Relaxed structures: Pnma MoO3(100) on Cmcm Al2TiO5(010)

5 cells of MoO3(100) on 2 of Al2TiO5(010), with [010] along [100]; the film is strained by −1.1% and −2.6% in the plane and +2.8% along its normal. The learned potential PET-MAD placed the film on the substrate, for up to three pairs of terminations. DFT then relaxed up to 6 Å on each side of the interface, with the rest of the substrate held and the rest of the film rigid, and the same atoms of each slab alone.

The strained slab of Pnma MoO3(100) alone (30 Mo and 90 O atoms), relaxed in r2SCAN+rVV10:
120
Lattice="3.5901 0 0 0 19.2822 0 0 0 33.6" pbc="T T F"
O 1.788 1.346 6.663
O 1.787 5.202 6.663
O 1.789 9.06 6.663
O 1.789 12.914 6.663
O 1.791 16.771 6.663
Mo 1.788 1.482 8.323
Mo 1.787 5.338 8.323
Mo 1.789 9.195 8.323
Mo 1.79 13.051 8.323
Mo 1.791 16.908 8.323
O 1.788 3.218 8.571
O 1.788 7.074 8.572
O 1.79 10.931 8.57
O 1.79 14.787 8.573
O 1.791 18.644 8.571
O 3.583 1.183 8.912
O 3.583 5.039 8.912
O 3.585 8.895 8.912
O 3.585 12.752 8.912
O 3.586 16.608 8.912
O 1.789 1.241 10.774
O 1.789 5.097 10.774
O 1.789 8.954 10.774
O 1.789 12.81 10.774
O 1.788 16.666 10.774
O 3.584 3.063 11.107
O 3.584 6.92 11.106
O 3.584 10.776 11.107
O 3.583 14.633 11.106
O 3.584 18.489 11.107
Mo 3.585 0.938 11.358
Mo 3.585 4.794 11.358
Mo 3.584 8.651 11.358
Mo 3.584 12.507 11.358
Mo 3.584 16.364 11.358
O 3.585 1.076 13.022
O 3.585 4.932 13.022
O 3.585 8.789 13.022
O 3.585 12.645 13.022
O 3.585 16.502 13.022
O 1.788 3.001 13.663
O 1.788 6.857 13.663
O 1.788 10.714 13.663
O 1.788 14.57 13.663
O 1.788 18.427 13.663
Mo 1.788 2.877 15.333
Mo 1.788 6.734 15.333
Mo 1.788 10.59 15.333
Mo 1.788 14.446 15.333
Mo 1.788 18.303 15.333
O 1.79 1.153 15.584
O 1.79 5.009 15.584
O 1.79 8.866 15.584
O 1.79 12.722 15.584
O 1.79 16.578 15.584
O 3.583 3.181 15.917
O 3.583 7.037 15.917
O 3.583 10.893 15.917
O 3.583 14.75 15.917
O 3.583 18.606 15.917
O 1.8 3.127 17.762
O 1.8 6.984 17.762
O 1.8 10.84 17.762
O 1.8 14.697 17.762
O 1.8 18.553 17.762
O 0.004 1.3 18.094
O 0.004 5.157 18.094
O 0.004 9.013 18.094
O 0.004 12.87 18.094
O 0.004 16.726 18.094
Mo 0.006 3.433 18.346
Mo 0.006 7.289 18.346
Mo 0.006 11.145 18.346
Mo 0.006 15.002 18.346
Mo 0.006 18.858 18.346
O 0.007 3.298 20.015
O 0.007 7.155 20.015
O 0.007 11.011 20.015
O 0.007 14.867 20.015
O 0.007 18.724 20.015
O 1.802 1.372 20.671
O 1.802 5.228 20.671
O 1.802 9.085 20.671
O 1.802 12.941 20.671
O 1.802 16.798 20.671
Mo 1.8 1.503 22.337
Mo 1.8 5.36 22.337
Mo 1.8 9.216 22.337
Mo 1.8 13.072 22.337
Mo 1.8 16.929 22.337
O 1.797 3.231 22.589
O 1.797 7.088 22.589
O 1.797 10.944 22.589
O 1.797 14.801 22.589
O 1.797 18.657 22.589
O 0.002 1.2 22.917
O 0.002 5.056 22.917
O 0.002 8.912 22.917
O 0.002 12.769 22.917
O 0.002 16.625 22.917
O 1.797 1.256 24.781
O 1.797 5.113 24.781
O 1.797 8.969 24.781
O 1.797 12.826 24.781
O 1.797 16.682 24.781
O 0.004 3.083 25.134
O 0.004 6.94 25.134
O 0.004 10.796 25.134
O 0.004 14.653 25.134
O 0.004 18.509 25.134
Mo 0.001 0.962 25.377
Mo 0.001 4.819 25.377
Mo 0.001 8.675 25.377
Mo 0.001 12.531 25.377
Mo 0.001 16.388 25.377
O 0.001 1.109 27.036
O 0.001 4.966 27.036
O 0.001 8.822 27.036
O 0.001 12.678 27.036
O 0.001 16.535 27.036
